Relaxed structures: Pm-3m RbHgF3(100) on Fd-3m Ge(100)

4 cells of RbHgF3(100) on 5 of Ge(100), with [001] along [01-3]; the film is strained by −1.2% and −1.2% in the plane and +1.3% along its normal. The learned potential PET-MAD placed the film on the substrate, for up to three pairs of terminations. DFT then relaxed up to 6 Å on each side of the interface, with the rest of the substrate held and the rest of the film rigid, and the same atoms of each slab alone.

The interface (60 F, 80 Ge, 10 H, 20 Hg and 20 Rb atoms), relaxed in r2SCAN+rVV10:
190
Lattice="4.0008 8.0016 0 -8.0016 4.0008 0 0 0 60.48" pbc="T T F"
H -2.807 2.016 7.85
H -1.188 2.007 7.855
H -6.807 6.016 7.85
H -5.189 6.008 7.855
H -2.807 6.016 7.85
H -1.188 6.008 7.855
H 1.194 6.016 7.85
H 2.812 6.008 7.855
H -2.807 10.017 7.85
H -1.188 10.009 7.855
Ge -3.996 2.009 8.794
Ge 0.005 2.009 8.794
Ge -3.996 6.01 8.794
Ge 0.005 6.01 8.794
Ge -3.996 10.011 8.794
Ge 0.003 0.008 10.172
Ge -3.997 4.009 10.172
Ge 0.003 4.009 10.172
Ge -3.997 8.01 10.172
Ge 0.003 8.01 10.172
Ge -5.998 4.005 11.581
Ge -1.997 4.005 11.581
Ge 2.004 4.005 11.581
Ge -1.997 8.006 11.581
Ge 2.004 8.006 11.581
Ge -1.999 2.005 13.002
Ge -6 6.005 13.002
Ge -1.999 6.005 13.002
Ge 2.001 6.005 13.002
Ge -2 10.006 13.002
Ge -4.001 2 14.419
Ge 0 2 14.419
Ge -4.001 6.001 14.419
Ge 0 6.001 14.419
Ge -4.001 10.002 14.419
Ge 0 0 15.833
Ge -4.001 4.001 15.833
Ge 0 4.001 15.833
Ge -4.001 8.002 15.833
Ge 0 8.002 15.833
Ge -6.001 4.001 17.248
Ge -2 4.001 17.248
Ge 2 4.001 17.248
Ge -2 8.002 17.248
Ge 2 8.002 17.248
Ge -2 2 18.662
Ge -6.001 6.001 18.662
Ge -2 6.001 18.662
Ge 2 6.001 18.662
Ge -2 10.002 18.662
Ge -4.001 2 20.077
Ge 0 2 20.077
Ge -4.001 6.001 20.077
Ge 0 6.001 20.077
Ge -4.001 10.002 20.077
Ge 0 0 21.491
Ge -4.001 4.001 21.491
Ge 0 4.001 21.491
Ge -4.001 8.002 21.491
Ge 0 8.002 21.491
Ge -6.001 4.001 22.906
Ge -2 4.001 22.906
Ge 2 4.001 22.906
Ge -2 8.002 22.906
Ge 2 8.002 22.906
Ge -2 2 24.32
Ge -6.001 6.001 24.32
Ge -2 6.001 24.32
Ge 2 6.001 24.32
Ge -2 10.002 24.32
Ge -4.013 2.028 25.719
Ge 0.019 1.998 25.75
Ge 0.011 6.05 25.707
Ge -4.01 9.95 25.728
Ge -4.007 5.992 25.77
Ge 0.063 4.069 27.104
Ge 0.037 8.048 27.122
Ge -4.018 11.938 27.113
Ge -4.02 3.979 27.193
Ge -4.065 7.982 27.224
Ge -1.924 3.845 28.484
Ge -1.97 8.024 28.503
Ge -6.059 3.995 28.576
Ge 2.008 7.946 28.569
Ge 1.931 4.024 28.719
Ge -2.148 5.903 29.729
Ge -1.216 1.931 29.828
Ge -6.69 5.952 29.893
Ge -1.838 9.964 29.945
F -3.812 5.98 30.31
Ge 2.061 6.048 30.258
F -0.068 9.943 30.277
F -4.329 10.867 30.488
F -1.48 5.685 31.38
F -5.399 8.905 31.65
Hg 0.638 7.233 31.917
Hg -1.604 2.65 32.168
Hg -5.992 5.547 32.216
Hg -2.731 9.514 32.173
F -0.839 8.233 33.088
F -6.218 3.533 33.31
F 0.249 2.455 33.59
F -2.094 3.57 34.077
F -4.947 5.771 34.197
F -3.468 9.058 34.176
F 1.156 7.027 34.318
Rb -2.285 6.311 34.425
Rb 1.846 4.356 34.47
Rb -4.346 2.31 34.7
Rb 3.636 8.141 34.671
F -2.29 1.284 36.52
F 0.711 2.284 36.52
F -6.29 3.284 36.52
Hg -1.289 3.284 36.52
F -3.29 4.284 36.52
Hg -5.29 5.284 36.52
F -0.289 5.284 36.52
F 2.711 6.285 36.52
F -4.29 7.285 36.52
Hg 0.711 7.285 36.52
F -1.289 8.285 36.52
Hg -3.29 9.285 36.52
Rb -0.289 0.283 38.814
Rb -4.29 2.284 38.814
F -1.289 3.284 38.814
Rb 1.711 4.284 38.814
F -5.29 5.284 38.814
Rb -2.29 6.285 38.814
F 0.711 7.285 38.814
F -3.29 9.285 38.814
F -2.29 1.284 41.108
F 0.711 2.284 41.108
F -6.29 3.284 41.108
Hg -1.289 3.284 41.108
F -3.29 4.284 41.108
Hg -5.29 5.284 41.108
F -0.289 5.284 41.108
F 2.711 6.285 41.108
F -4.29 7.285 41.108
Hg 0.711 7.285 41.108
F -1.289 8.285 41.108
Hg -3.29 9.285 41.108
Rb -0.289 0.283 43.402
Rb -4.29 2.284 43.402
F -1.289 3.284 43.402
Rb 1.711 4.284 43.402
F -5.29 5.284 43.402
Rb -2.29 6.285 43.402
F 0.711 7.285 43.402
F -3.29 9.285 43.402
F -2.29 1.284 45.697
F 0.711 2.284 45.697
F -6.29 3.284 45.697
Hg -1.289 3.284 45.697
F -3.29 4.284 45.697
Hg -5.29 5.284 45.697
F -0.289 5.284 45.697
F 2.711 6.285 45.697
F -4.29 7.285 45.697
Hg 0.711 7.285 45.697
F -1.289 8.285 45.697
Hg -3.29 9.285 45.697
Rb -0.295 0.281 47.901
Rb -4.296 2.281 47.901
Rb 1.706 4.282 47.901
Rb -2.295 6.282 47.901
F -1.288 3.289 47.979
F -5.289 5.29 47.979
F 0.712 7.29 47.979
F -3.288 9.29 47.979
F -2.307 1.295 50.16
F 0.697 2.275 50.159
F -6.308 3.295 50.16
F -3.304 4.276 50.159
F -0.307 5.295 50.16
F 2.697 6.276 50.159
F -4.308 7.296 50.16
F -1.304 8.276 50.159
Hg -1.297 3.29 50.277
Hg -5.298 5.291 50.277
Hg 0.704 7.291 50.277
Hg -3.297 9.291 50.277
Rb -0.302 0.289 52.132
Rb -4.303 2.289 52.132
Rb 1.698 4.29 52.132
Rb -2.303 6.29 52.132
F -1.308 3.294 52.523
F -5.309 5.295 52.523
F 0.692 7.295 52.523
F -3.309 9.296 52.523

The strained slab of Pm-3m RbHgF3(100) alone (60 F, 20 Hg and 20 Rb atoms), relaxed in r2SCAN+rVV10:
100
Lattice="4.0008 8.0016 0 -8.0016 4.0008 0 0 0 34.56" pbc="T T F"
F -1.748 1.334 6.964
Hg -1.277 3.301 7.032
F -3.713 4.02 6.989
Hg -5.275 5.306 7.032
F 2.291 6.018 6.986
F -3.749 7.334 6.954
Hg 0.728 7.304 7.033
Hg -3.275 9.3 7.034
F 1.154 2.577 7.155
F -0.777 5.26 7.177
F -0.843 8.576 7.159
F -2.771 11.257 7.194
F -1.372 3.194 9.376
F -5.165 5.294 9.378
F 0.84 7.283 9.378
F -3.372 9.181 9.377
Rb -0.325 0.335 9.466
Rb -4.275 2.349 9.462
Rb 1.731 4.343 9.466
Rb -2.322 6.331 9.464
F -2.287 1.301 11.654
F 0.714 2.301 11.654
F -6.287 3.301 11.654
Hg -1.286 3.301 11.654
F -3.287 4.302 11.654
Hg -5.287 5.302 11.654
F -0.286 5.302 11.654
F 2.714 6.302 11.654
F -4.287 7.302 11.654
Hg 0.714 7.302 11.654
F -1.286 8.302 11.654
Hg -3.287 9.303 11.654
Rb -0.286 0.301 13.948
Rb -4.287 2.301 13.948
F -1.286 3.301 13.948
Rb 1.714 4.302 13.948
F -5.287 5.302 13.948
Rb -2.287 6.302 13.948
F 0.714 7.302 13.948
F -3.287 9.303 13.948
F -2.287 1.301 16.242
F 0.714 2.301 16.242
F -6.287 3.301 16.242
Hg -1.286 3.301 16.242
F -3.287 4.302 16.242
Hg -5.287 5.302 16.242
F -0.286 5.302 16.242
F 2.714 6.302 16.242
F -4.287 7.302 16.242
Hg 0.714 7.302 16.242
F -1.286 8.302 16.242
Hg -3.287 9.303 16.242
Rb -0.286 0.301 18.537
Rb -4.287 2.301 18.537
F -1.286 3.301 18.537
Rb 1.714 4.302 18.537
F -5.287 5.302 18.537
Rb -2.287 6.302 18.537
F 0.714 7.302 18.537
F -3.287 9.303 18.537
F -2.287 1.301 20.831
F 0.714 2.301 20.831
F -6.287 3.301 20.831
Hg -1.286 3.301 20.831
F -3.287 4.302 20.831
Hg -5.287 5.302 20.831
F -0.286 5.302 20.831
F 2.714 6.302 20.831
F -4.287 7.302 20.831
Hg 0.714 7.302 20.831
F -1.286 8.302 20.831
Hg -3.287 9.303 20.831
Rb -0.292 0.298 23.035
Rb -4.293 2.299 23.035
Rb 1.709 4.299 23.035
Rb -2.292 6.299 23.035
F -1.285 3.307 23.113
F -5.286 5.307 23.113
F 0.715 7.308 23.113
F -3.285 9.308 23.113
F -2.304 1.312 25.294
F 0.7 2.293 25.293
F -6.305 3.313 25.294
F -3.301 4.293 25.293
F -0.304 5.313 25.294
F 2.7 6.293 25.293
F -4.305 7.313 25.294
F -1.301 8.294 25.293
Hg -1.294 3.308 25.411
Hg -5.295 5.308 25.411
Hg 0.707 7.309 25.411
Hg -3.294 9.309 25.411
Rb -0.299 0.306 27.266
Rb -4.3 2.307 27.266
Rb 1.701 4.307 27.266
Rb -2.3 6.308 27.266
F -1.305 3.312 27.657
F -5.306 5.312 27.657
F 0.695 7.313 27.657
F -3.306 9.313 27.657

The interface (60 F, 80 Ge, 10 H, 20 Hg and 20 Rb atoms), relaxed in r2SCAN+rVV10:
190
Lattice="4.0008 8.0016 0 -8.0016 4.0008 0 0 0 60.48" pbc="T T F"
H -2.807 2.016 7.389
H -1.188 2.007 7.395
H -6.807 6.016 7.389
H -5.189 6.008 7.395
H -2.807 6.016 7.389
H -1.188 6.008 7.395
H 1.194 6.016 7.389
H 2.812 6.008 7.395
H -2.807 10.017 7.389
H -1.188 10.009 7.395
Ge -3.996 2.009 8.334
Ge 0.005 2.009 8.334
Ge -3.996 6.01 8.334
Ge 0.005 6.01 8.334
Ge -3.996 10.011 8.334
Ge 0.003 0.008 9.711
Ge -3.997 4.009 9.711
Ge 0.003 4.009 9.711
Ge -3.997 8.01 9.711
Ge 0.003 8.01 9.711
Ge -5.998 4.005 11.12
Ge -1.997 4.005 11.12
Ge 2.004 4.005 11.12
Ge -1.997 8.006 11.12
Ge 2.004 8.006 11.12
Ge -1.999 2.005 12.541
Ge -6 6.005 12.541
Ge -1.999 6.005 12.541
Ge 2.001 6.005 12.541
Ge -2 10.006 12.541
Ge -4.001 2 13.958
Ge 0 2 13.958
Ge -4.001 6.001 13.958
Ge 0 6.001 13.958
Ge -4.001 10.002 13.958
Ge 0 0 15.372
Ge -4.001 4.001 15.372
Ge 0 4.001 15.372
Ge -4.001 8.002 15.372
Ge 0 8.002 15.372
Ge -6.001 4.001 16.787
Ge -2 4.001 16.787
Ge 2 4.001 16.787
Ge -2 8.002 16.787
Ge 2 8.002 16.787
Ge -2 2 18.201
Ge -6.001 6.001 18.201
Ge -2 6.001 18.201
Ge 2 6.001 18.201
Ge -2 10.002 18.201
Ge -4.001 2 19.616
Ge 0 2 19.616
Ge -4.001 6.001 19.616
Ge 0 6.001 19.616
Ge -4.001 10.002 19.616
Ge 0 0 21.03
Ge -4.001 4.001 21.03
Ge 0 4.001 21.03
Ge -4.001 8.002 21.03
Ge 0 8.002 21.03
Ge -6.001 4.001 22.445
Ge -2 4.001 22.445
Ge 2 4.001 22.445
Ge -2 8.002 22.445
Ge 2 8.002 22.445
Ge -2 2 23.859
Ge -6.001 6.001 23.859
Ge -2 6.001 23.859
Ge 2 6.001 23.859
Ge -2 10.002 23.859
Ge -4.003 2.016 25.329
Ge 0 2.074 25.258
Ge -4.007 5.909 25.272
Ge 0.002 6.083 25.269
Ge -3.996 9.942 25.265
Ge -7.978 4.006 26.568
Ge -0.001 4.117 26.663
Ge -3.986 7.9 26.677
Ge -3.99 3.978 26.824
Ge -0.022 8.03 26.789
Ge -6.098 4.096 28.146
Ge -6.035 7.841 28.113
Ge 2.073 8.017 28.102
Ge -1.926 4.131 28.188
Ge -2.051 7.875 28.206
Ge -5.033 9.911 28.93
Ge -1.086 2.046 29.224
Ge -2.623 9.998 29.343
Ge -6.563 5.98 29.705
Ge -2.306 5.996 29.882
F -0.609 6.085 30.659
F -1.896 2.027 30.87
Rb 1.259 7.745 32.214
Rb -0.482 3.817 32.505
F 2.426 4.985 32.522
F -7.495 4.778 32.597
Rb -4.969 6.101 32.816
Rb -3.06 10.092 32.881
F -0.824 8.928 33.856
F -2.74 4.899 34.02
F -1.936 1.803 34.112
F 0.169 6.048 34.2
Hg -3.749 2.874 34.629
Hg -1.77 6.934 34.628
Hg 0.159 0.941 34.741
Hg 2.186 5.031 34.733
F 1.131 3.018 34.78
F -3.744 7.852 34.906
F -5.645 3.914 34.985
F 3.364 6.877 35.309
F 0.135 1.212 36.944
F -3.518 2.75 36.919
F -1.498 6.976 36.912
F 2.012 4.854 36.959
Rb -4.918 6.027 37.06
Rb -2.713 9.92 37.149
Rb -0.738 3.957 37.188
Rb 1.314 7.929 37.198
Hg 0.267 0.947 39.237
F -1.733 1.947 39.237
Hg -3.733 2.947 39.237
F 1.268 2.947 39.237
F -5.734 3.948 39.237
F -2.733 4.948 39.237
Hg 2.268 4.948 39.237
F 0.267 5.948 39.237
Hg -1.733 6.948 39.237
F 3.268 6.948 39.237
F -3.733 7.948 39.237
F -0.733 8.949 39.237
F 0.267 0.947 41.531
F -3.733 2.947 41.531
Rb -0.733 3.948 41.531
F 2.268 4.948 41.531
Rb -4.734 5.948 41.531
F -1.733 6.948 41.531
Rb 1.268 7.948 41.531
Rb -2.733 9.949 41.531
Hg 0.267 0.947 43.825
F -1.733 1.947 43.825
Hg -3.733 2.947 43.825
F 1.268 2.947 43.825
F -5.734 3.948 43.825
F -2.733 4.948 43.825
Hg 2.268 4.948 43.825
F 0.267 5.948 43.825
Hg -1.733 6.948 43.825
F 3.268 6.948 43.825
F -3.733 7.948 43.825
F -0.733 8.949 43.825
F 0.267 0.947 46.119
F -3.733 2.947 46.119
Rb -0.733 3.948 46.119
F 2.268 4.948 46.119
Rb -4.734 5.948 46.119
F -1.733 6.948 46.119
Rb 1.268 7.948 46.119
Rb -2.733 9.949 46.119
Hg 0.267 0.947 48.413
F -1.733 1.947 48.413
Hg -3.733 2.947 48.413
F 1.268 2.947 48.413
F -5.734 3.948 48.413
F -2.733 4.948 48.413
Hg 2.268 4.948 48.413
F 0.267 5.948 48.413
Hg -1.733 6.948 48.413
F 3.268 6.948 48.413
F -3.733 7.948 48.413
F -0.733 8.949 48.413
F 0.265 0.943 50.69
F -3.736 2.944 50.69
F 2.265 4.944 50.69
F -1.735 6.945 50.69
Rb -0.736 3.947 50.755
Rb -4.737 5.948 50.755
Rb 1.264 7.948 50.755
Rb -2.737 9.949 50.755
F -1.742 1.948 52.927
F 1.257 2.95 52.933
F -5.743 3.948 52.927
F -2.744 4.95 52.933
F 0.258 5.949 52.927
F 3.257 6.951 52.933
F -3.743 7.949 52.927
F -0.744 8.951 52.933
Hg 0.258 0.95 53.005
Hg -3.743 2.95 53.005
Hg 2.259 4.951 53.005
Hg -1.742 6.951 53.005

The strained slab of Pm-3m RbHgF3(100) alone (60 F, 20 Hg and 20 Rb atoms), relaxed in r2SCAN+rVV10:
100
Lattice="4.0008 8.0016 0 -8.0016 4.0008 0 0 0 33.6" pbc="T T F"
F 2.071 5.223 6.549
F -1.707 6.944 6.543
F -3.568 3.231 6.559
F -7.608 4.633 6.56
Rb -0.869 4.198 6.771
Rb -4.91 5.766 6.767
Rb 1.098 7.932 6.798
Rb -3.058 9.839 6.77
F 0.743 3.138 8.689
F -4.063 7.526 8.657
F -1.225 9.221 8.688
Hg 0.207 0.903 8.764
F -2.01 1.474 8.849
Hg -3.753 2.974 8.769
Hg 2.145 4.952 8.778
Hg -1.833 7.008 8.783
F -5.565 4.364 9.025
F -2.368 4.794 9.037
F 0.37 6.387 8.978
F -4.392 10.7 9.037
F 0.205 1.07 11.031
F -3.762 2.812 11.036
F 2.174 4.775 11.035
F -1.864 7.165 11.037
Rb -0.715 3.91 11.136
Rb -4.737 6.003 11.139
Rb -2.676 10.006 11.146
Rb 1.254 7.979 11.164
Hg 0.255 0.966 13.32
F -1.746 1.966 13.32
Hg -3.746 2.966 13.32
F 1.255 2.966 13.32
F -5.747 3.966 13.32
F -2.746 4.967 13.32
Hg 2.255 4.967 13.32
F 0.255 5.967 13.32
Hg -1.746 6.967 13.32
F 3.255 6.967 13.32
F -3.746 7.967 13.32
F -0.746 8.967 13.32
F 0.255 0.966 15.614
F -3.746 2.966 15.614
Rb -0.746 3.966 15.614
F 2.255 4.967 15.614
Rb -4.746 5.967 15.614
F -1.746 6.967 15.614
Rb 1.255 7.967 15.614
Rb -2.746 9.968 15.614
Hg 0.255 0.966 17.908
F -1.746 1.966 17.908
Hg -3.746 2.966 17.908
F 1.255 2.966 17.908
F -5.747 3.966 17.908
F -2.746 4.967 17.908
Hg 2.255 4.967 17.908
F 0.255 5.967 17.908
Hg -1.746 6.967 17.908
F 3.255 6.967 17.908
F -3.746 7.967 17.908
F -0.746 8.967 17.908
F 0.255 0.966 20.203
F -3.746 2.966 20.203
Rb -0.746 3.966 20.203
F 2.255 4.967 20.203
Rb -4.746 5.967 20.203
F -1.746 6.967 20.203
Rb 1.255 7.967 20.203
Rb -2.746 9.968 20.203
Hg 0.255 0.966 22.497
F -1.746 1.966 22.497
Hg -3.746 2.966 22.497
F 1.255 2.966 22.497
F -5.747 3.966 22.497
F -2.746 4.967 22.497
Hg 2.255 4.967 22.497
F 0.255 5.967 22.497
Hg -1.746 6.967 22.497
F 3.255 6.967 22.497
F -3.746 7.967 22.497
F -0.746 8.967 22.497
F 0.252 0.962 24.773
F -3.749 2.963 24.773
Rb -0.749 3.966 24.838
F 2.253 4.963 24.773
Rb -4.75 5.967 24.838
F -1.748 6.963 24.773
Rb 1.251 7.967 24.838
Rb -2.749 9.967 24.838
F -1.755 1.967 27.011
F 1.244 2.968 27.017
F -5.756 3.967 27.011
F -2.757 4.969 27.017
F 0.245 5.967 27.011
F 3.245 6.969 27.017
F -3.755 7.968 27.011
F -0.756 8.97 27.017
Hg 0.246 0.969 27.088
Hg -3.755 2.969 27.088
Hg 2.246 4.97 27.088
Hg -1.755 6.97 27.088
